Relaxed structures: P-3m1 ZrTe2(0001) on Ccce AuSn4(110)

10 cells of ZrTe2(0001) on 3 of AuSn4(110), with [1-100] along [1-10]; the film is strained by −2.0% and −2.4% in the plane and +1.8% along its normal. The learned potential PET-MAD placed the film on the substrate, for up to three pairs of terminations. DFT then relaxed up to 6 Å on each side of the interface, with the rest of the substrate held and the rest of the film rigid, and the same atoms of each slab alone.

The interface (15 Au, 60 Sn, 40 Te and 20 Zr atoms), relaxed in r2SCAN+rVV10:
135
Lattice="0 6.7451 0 -19.5471 0 0 0 0 40.32" pbc="T T F"
Sn -17.7 4.905 7.102
Sn -11.184 4.905 7.102
Sn -4.669 4.905 7.102
Sn -17.824 1.408 7.672
Sn -11.308 1.408 7.672
Sn -4.792 1.408 7.672
Sn -14.914 1.388 8.597
Sn -8.398 1.388 8.597
Sn -1.883 1.388 8.597
Sn -15.238 4.395 8.813
Sn -8.723 4.395 8.813
Sn -2.207 4.395 8.813
Au -19.529 6.116 8.892
Au -13.014 6.116 8.892
Au -6.498 6.116 8.892
Sn -18.36 3.675 9.835
Sn -11.844 3.675 9.835
Sn -5.329 3.675 9.835
Sn -17.284 0.385 10.503
Sn -10.768 0.385 10.503
Sn -4.252 0.385 10.503
Sn -14.187 6.606 11.396
Sn -7.672 6.606 11.396
Sn -1.156 6.606 11.396
Au -16.286 4.67 11.548
Au -9.771 4.67 11.548
Au -3.255 4.67 11.548
Sn -14.124 2.844 11.657
Sn -7.608 2.844 11.657
Sn -1.093 2.844 11.657
Sn -17.37 2.329 12.753
Sn -10.854 2.329 12.753
Sn -4.339 2.329 12.753
Sn -18.466 5.58 13.262
Sn -11.951 5.58 13.262
Sn -5.435 5.58 13.262
Sn -15.208 5.033 14.25
Sn -8.693 5.033 14.25
Sn -2.177 5.033 14.25
Au -13.031 3.163 14.436
Au -6.516 3.163 14.436
Au 0 3.163 14.436
Sn -15.208 1.294 14.623
Sn -8.693 1.294 14.623
Sn -2.177 1.294 14.623
Sn -11.96 0.75 15.638
Sn -18.436 0.804 15.58
Sn -5.393 0.784 15.626
Sn -10.885 4.099 16.18
Sn -4.337 4.113 16.25
Sn -17.438 4.163 16.255
Au -3.254 1.63 17.224
Au -16.343 1.687 17.18
Au -9.806 1.663 17.167
Sn -7.44 3.371 17.188
Sn -14.063 3.48 17.152
Sn -1.002 3.479 17.226
Sn -14.363 6.427 17.199
Sn -7.712 6.5 17.269
Sn -1.111 6.55 17.319
Sn -10.802 5.873 18.625
Sn -17.277 6.012 18.72
Sn -4.317 6.011 18.664
Sn -11.671 2.78 19.14
Sn -5.2 2.508 19.218
Sn -18.173 2.656 19.172
Au -13.008 0.433 19.529
Sn -15.152 2.176 19.813
Au -6.619 0.232 19.863
Au -0.004 0.364 19.877
Sn -8.888 1.867 19.878
Sn -2.249 2.055 19.921
Sn -8.338 4.832 19.916
Sn -1.826 5.038 19.991
Sn -14.778 5.152 20.163
Te -10.971 0.511 22.714
Te -18.815 0.486 22.75
Te -14.899 0.507 22.81
Te -6.978 0.481 22.806
Te -3.15 0.509 22.805
Te -16.845 3.882 22.772
Te -12.915 3.878 22.751
Te -8.989 3.921 22.813
Te -5.082 3.876 22.777
Te -1.165 3.878 22.847
Zr -16.852 1.626 24.592
Zr -12.904 1.629 24.575
Zr -9.007 1.59 24.562
Zr -1.19 1.601 24.63
Zr -5.066 1.652 24.635
Zr -18.763 5.006 24.633
Zr -14.883 4.97 24.617
Zr -10.999 5.028 24.582
Zr -7.004 4.989 24.645
Zr -3.158 5.003 24.636
Te -18.779 2.745 26.412
Te -14.871 2.73 26.391
Te -7.077 2.731 26.399
Te -10.949 2.759 26.358
Te -3.127 2.754 26.435
Te -16.813 6.131 26.413
Te -12.922 6.133 26.389
Te -9.009 6.125 26.378
Te -5.085 6.132 26.44
Te -1.176 6.114 26.423
Te -18.778 0.493 29.581
Te -14.868 0.493 29.581
Te -10.959 0.493 29.581
Te -7.05 0.493 29.581
Te -3.14 0.493 29.581
Te -16.823 3.866 29.581
Te -12.914 3.866 29.581
Te -9.004 3.866 29.581
Te -5.095 3.866 29.581
Te -1.185 3.866 29.581
Zr -16.826 1.604 31.388
Zr -12.916 1.604 31.388
Zr -9.007 1.604 31.388
Zr -5.098 1.604 31.388
Zr -1.188 1.604 31.388
Zr -18.78 4.977 31.388
Zr -14.871 4.977 31.388
Zr -10.962 4.977 31.388
Zr -7.052 4.977 31.388
Zr -3.143 4.977 31.388
Te -18.774 2.735 33.199
Te -14.865 2.735 33.199
Te -10.955 2.735 33.199
Te -7.046 2.735 33.199
Te -3.136 2.735 33.199
Te -16.819 6.108 33.199
Te -12.91 6.108 33.199
Te -9.001 6.108 33.199
Te -5.091 6.108 33.199
Te -1.182 6.108 33.199

The strained slab of P-3m1 ZrTe2(0001) alone (40 Te and 20 Zr atoms), relaxed in r2SCAN+rVV10:
60
Lattice="0 6.7451 0 -19.5471 0 0 0 0 24" pbc="T T F"
Te -18.776 0.494 6.749
Te -14.866 0.492 6.75
Te -10.957 0.493 6.748
Te -7.047 0.493 6.748
Te -3.137 0.494 6.749
Te -16.82 3.866 6.75
Te -12.911 3.864 6.749
Te -9.002 3.866 6.749
Te -5.093 3.865 6.748
Te -1.183 3.865 6.748
Zr -16.821 1.612 8.562
Zr -12.912 1.611 8.563
Zr -9.002 1.611 8.562
Zr -5.093 1.611 8.561
Zr -1.183 1.613 8.561
Zr -18.776 4.986 8.561
Zr -14.865 4.984 8.562
Zr -10.956 4.984 8.561
Zr -7.047 4.983 8.56
Zr -3.138 4.984 8.561
Te -18.774 2.74 10.368
Te -14.863 2.738 10.37
Te -10.954 2.739 10.369
Te -7.044 2.739 10.369
Te -3.135 2.738 10.369
Te -16.819 6.109 10.369
Te -12.908 6.11 10.371
Te -9 6.11 10.368
Te -5.091 6.111 10.369
Te -1.181 6.111 10.368
Te -18.765 0.489 13.634
Te -14.855 0.489 13.634
Te -10.946 0.489 13.634
Te -7.036 0.489 13.634
Te -3.127 0.489 13.634
Te -16.81 3.861 13.634
Te -12.9 3.861 13.634
Te -8.991 3.861 13.634
Te -5.082 3.861 13.634
Te -1.172 3.861 13.634
Zr -16.812 1.6 15.441
Zr -12.903 1.6 15.441
Zr -8.993 1.6 15.441
Zr -5.084 1.6 15.441
Zr -1.175 1.6 15.441
Zr -18.767 4.972 15.441
Zr -14.858 4.972 15.441
Zr -10.948 4.972 15.441
Zr -7.039 4.972 15.441
Zr -3.129 4.972 15.441
Te -18.761 2.731 17.252
Te -14.851 2.731 17.252
Te -10.942 2.731 17.252
Te -7.032 2.731 17.252
Te -3.123 2.731 17.252
Te -16.806 6.103 17.252
Te -12.897 6.103 17.252
Te -8.987 6.103 17.252
Te -5.078 6.103 17.252
Te -1.168 6.103 17.252

The interface (15 Au, 60 Sn, 40 Te and 20 Zr atoms), relaxed in r2SCAN+rVV10:
135
Lattice="0 6.7451 0 -19.5471 0 0 0 0 40.32" pbc="T T F"
Sn -18.018 2.936 7.087
Sn -11.503 2.936 7.087
Sn -4.987 2.936 7.087
Sn -14.446 2.97 7.913
Sn -7.93 2.97 7.913
Sn -1.414 2.97 7.913
Sn -14.204 5.984 8.132
Sn -7.688 5.984 8.132
Sn -1.173 5.984 8.132
Au -16.354 1.016 8.292
Au -9.838 1.016 8.292
Au -3.322 1.016 8.292
Sn -17.612 5.393 8.841
Sn -11.096 5.393 8.841
Sn -4.58 5.393 8.841
Sn -18.597 1.97 9.849
Sn -12.081 1.97 9.849
Sn -5.566 1.97 9.849
Sn -15.087 1.516 10.774
Sn -8.571 1.516 10.774
Sn -2.055 1.516 10.774
Sn -15.339 4.496 10.778
Sn -8.824 4.496 10.778
Sn -2.308 4.496 10.778
Au -13.053 6.22 10.818
Au -6.538 6.22 10.818
Au -0.022 6.22 10.818
Sn -18.471 3.949 12.031
Sn -11.956 3.949 12.031
Sn -5.44 3.949 12.031
Sn -17.37 0.416 12.499
Sn -10.854 0.416 12.499
Sn -4.339 0.416 12.499
Sn -14.112 6.615 13.487
Sn -7.596 6.615 13.487
Sn -1.081 6.615 13.487
Au -16.289 4.745 13.674
Au -9.774 4.745 13.674
Au -3.258 4.745 13.674
Sn -14.112 2.876 13.86
Sn -7.596 2.876 13.86
Sn -1.081 2.876 13.86
Sn -17.37 2.329 14.848
Sn -10.854 2.329 14.848
Sn -4.339 2.329 14.848
Sn -18.47 5.566 15.325
Sn -11.952 5.556 15.337
Sn -5.437 5.555 15.342
Sn -2.008 1.209 16.518
Au -6.51 3.246 16.509
Au -13.046 3.268 16.525
Au 0.002 3.291 16.531
Sn -15.07 1.217 16.574
Sn -8.526 1.184 16.551
Sn -8.781 4.939 16.619
Sn -15.325 4.951 16.587
Sn -2.281 4.943 16.696
Sn -18.571 0.82 17.476
Sn -12.066 0.801 17.499
Sn -5.535 0.78 17.529
Sn -17.556 4.009 18.523
Sn -11.072 3.973 18.529
Sn -4.568 3.92 18.552
Au -9.76 1.642 19.05
Au -3.209 1.62 19.061
Au -16.242 1.692 19.117
Sn -14.064 3.444 19.337
Sn -1.028 3.367 19.343
Sn -7.609 3.46 19.281
Sn -14.343 6.443 19.446
Sn -1.349 6.384 19.474
Sn -7.826 6.473 19.475
Sn -17.994 6.453 20.191
Sn -11.419 6.441 20.257
Sn -4.903 6.37 20.27
Te -16.075 1.477 22.827
Te -12.174 1.501 22.827
Te -8.243 1.475 22.804
Te -4.343 1.506 22.835
Te -0.419 1.481 22.799
Te -14.129 4.846 22.817
Te -10.192 4.836 22.803
Te -6.303 4.821 22.838
Te -2.387 4.858 22.786
Te -18.027 4.822 22.855
Zr -10.194 2.569 24.635
Zr -2.369 2.607 24.63
Zr -12.165 5.958 24.639
Zr -8.245 5.97 24.637
Zr -4.329 5.965 24.647
Zr -0.446 5.981 24.639
Zr -18.026 2.557 24.661
Zr -14.138 2.595 24.654
Zr -6.306 2.569 24.661
Zr -16.061 5.982 24.652
Te -14.106 0.343 26.445
Te -10.208 0.337 26.432
Te -6.296 0.328 26.447
Te -2.391 0.357 26.435
Te -16.077 3.721 26.448
Te -12.153 3.713 26.429
Te -8.258 3.721 26.441
Te -4.335 3.717 26.435
Te -0.432 3.724 26.437
Te -18.034 0.328 26.452
Te -16.07 1.457 29.621
Te -12.161 1.457 29.621
Te -8.251 1.457 29.621
Te -4.342 1.457 29.621
Te -0.432 1.457 29.621
Te -18.025 4.83 29.621
Te -14.116 4.83 29.621
Te -10.206 4.83 29.621
Te -6.297 4.83 29.621
Te -2.387 4.83 29.621
Zr -18.027 2.568 31.428
Zr -14.118 2.568 31.428
Zr -10.209 2.568 31.428
Zr -6.299 2.568 31.428
Zr -2.39 2.568 31.428
Zr -16.073 5.941 31.428
Zr -12.163 5.941 31.428
Zr -8.254 5.941 31.428
Zr -4.345 5.941 31.428
Zr -0.435 5.941 31.428
Te -18.021 0.327 33.239
Te -14.112 0.327 33.239
Te -10.202 0.327 33.239
Te -6.293 0.327 33.239
Te -2.384 0.327 33.239
Te -16.066 3.699 33.239
Te -12.157 3.699 33.239
Te -8.248 3.699 33.239
Te -4.338 3.699 33.239
Te -0.429 3.699 33.239

The interface (15 Au, 60 Sn, 40 Te and 20 Zr atoms), relaxed in r2SCAN+rVV10:
135
Lattice="0 6.7451 0 -19.5471 0 0 0 0 40.32" pbc="T T F"
Sn -18.631 0.757 6.766
Sn -12.115 0.757 6.766
Sn -5.6 0.757 6.766
Sn -14.364 2.618 7.801
Sn -7.849 2.618 7.801
Sn -1.333 2.618 7.801
Sn -14.152 5.728 8.227
Sn -7.637 5.728 8.227
Sn -1.121 5.728 8.227
Au -16.35 0.753 8.362
Au -9.834 0.753 8.362
Au -3.319 0.753 8.362
Sn -17.715 5.141 9.064
Sn -11.199 5.141 9.064
Sn -4.683 5.141 9.064
Sn -18.56 1.933 9.668
Sn -12.044 1.933 9.668
Sn -5.529 1.933 9.668
Sn -15.061 1.45 10.736
Sn -8.546 1.45 10.736
Sn -2.03 1.45 10.736
Sn -15.303 4.429 11.023
Sn -8.787 4.429 11.023
Sn -2.272 4.429 11.023
Au -13.05 6.219 10.968
Au -6.534 6.219 10.968
Au -0.019 6.219 10.968
Sn -18.445 3.873 12.06
Sn -11.929 3.873 12.06
Sn -5.413 3.873 12.06
Sn -17.37 0.416 12.578
Sn -10.854 0.416 12.578
Sn -4.339 0.416 12.578
Sn -14.112 6.615 13.567
Sn -7.596 6.615 13.567
Sn -1.081 6.615 13.567
Au -16.289 4.745 13.753
Au -9.774 4.745 13.753
Au -3.258 4.745 13.753
Sn -14.112 2.876 13.94
Sn -7.596 2.876 13.94
Sn -1.081 2.876 13.94
Sn -17.37 2.329 14.928
Sn -10.854 2.329 14.928
Sn -4.339 2.329 14.928
Sn -18.448 5.631 15.395
Sn -11.919 5.618 15.398
Sn -5.421 5.607 15.387
Au -13.005 3.288 16.546
Sn -15.252 5.066 16.483
Sn -8.752 5.067 16.519
Sn -2.236 5.066 16.498
Au -19.515 3.281 16.556
Au -6.513 3.283 16.555
Sn -15.016 1.282 16.743
Sn -8.525 1.297 16.721
Sn -1.964 1.27 16.72
Sn -11.998 0.775 17.745
Sn -5.477 0.753 17.736
Sn -18.519 0.712 17.837
Sn -11.123 4.32 18.438
Sn -4.641 4.347 18.429
Sn -17.611 4.358 18.382
Au -16.291 1.948 19.099
Au -9.774 1.938 19.114
Au -3.254 1.994 19.058
Sn -14.163 3.845 19.253
Sn -7.604 3.766 19.32
Sn -1.141 3.87 19.274
Sn -1.312 0.139 19.747
Sn -14.354 0.128 19.846
Sn -7.823 0.057 19.769
Sn -12.079 2.005 20.663
Sn -5.48 1.958 20.662
Sn -18.533 2.214 20.656
Te -19.103 0.282 23.118
Te -15.181 0.299 23.116
Te -11.268 0.272 23.145
Te -7.407 0.29 23.143
Te -3.466 0.295 23.087
Te -17.151 3.679 23.103
Te -13.223 3.669 23.121
Te -9.329 3.661 23.084
Te -5.43 3.711 23.141
Te -1.51 3.669 23.07
Zr -17.145 1.416 24.937
Zr -5.416 1.394 24.949
Zr -1.526 1.429 24.914
Zr -19.126 4.763 24.935
Zr -15.192 4.801 24.944
Zr -3.435 4.802 24.93
Zr -13.238 1.411 24.96
Zr -9.332 1.435 24.952
Zr -11.261 4.757 24.956
Zr -7.42 4.78 24.955
Te -19.108 2.53 26.726
Te -15.201 2.546 26.729
Te -7.366 2.537 26.743
Te -3.466 2.548 26.721
Te -17.156 5.901 26.718
Te -13.237 5.899 26.732
Te -5.415 5.898 26.723
Te -1.505 5.925 26.726
Te -11.286 2.531 26.757
Te -9.339 5.917 26.752
Te -19.102 0.283 29.911
Te -15.192 0.283 29.911
Te -11.283 0.283 29.911
Te -7.373 0.283 29.911
Te -3.464 0.283 29.911
Te -17.147 3.655 29.911
Te -13.238 3.655 29.911
Te -9.328 3.655 29.911
Te -5.419 3.655 29.911
Te -1.509 3.655 29.911
Zr -17.15 1.394 31.717
Zr -13.24 1.394 31.717
Zr -9.331 1.394 31.717
Zr -5.421 1.394 31.717
Zr -1.512 1.394 31.717
Zr -19.104 4.766 31.717
Zr -15.195 4.766 31.717
Zr -11.286 4.766 31.717
Zr -7.376 4.766 31.717
Zr -3.467 4.766 31.717
Te -19.098 2.525 33.529
Te -15.188 2.525 33.529
Te -11.279 2.525 33.529
Te -7.37 2.525 33.529
Te -3.46 2.525 33.529
Te -17.143 5.898 33.529
Te -13.234 5.898 33.529
Te -9.324 5.898 33.529
Te -5.415 5.898 33.529
Te -1.506 5.898 33.529
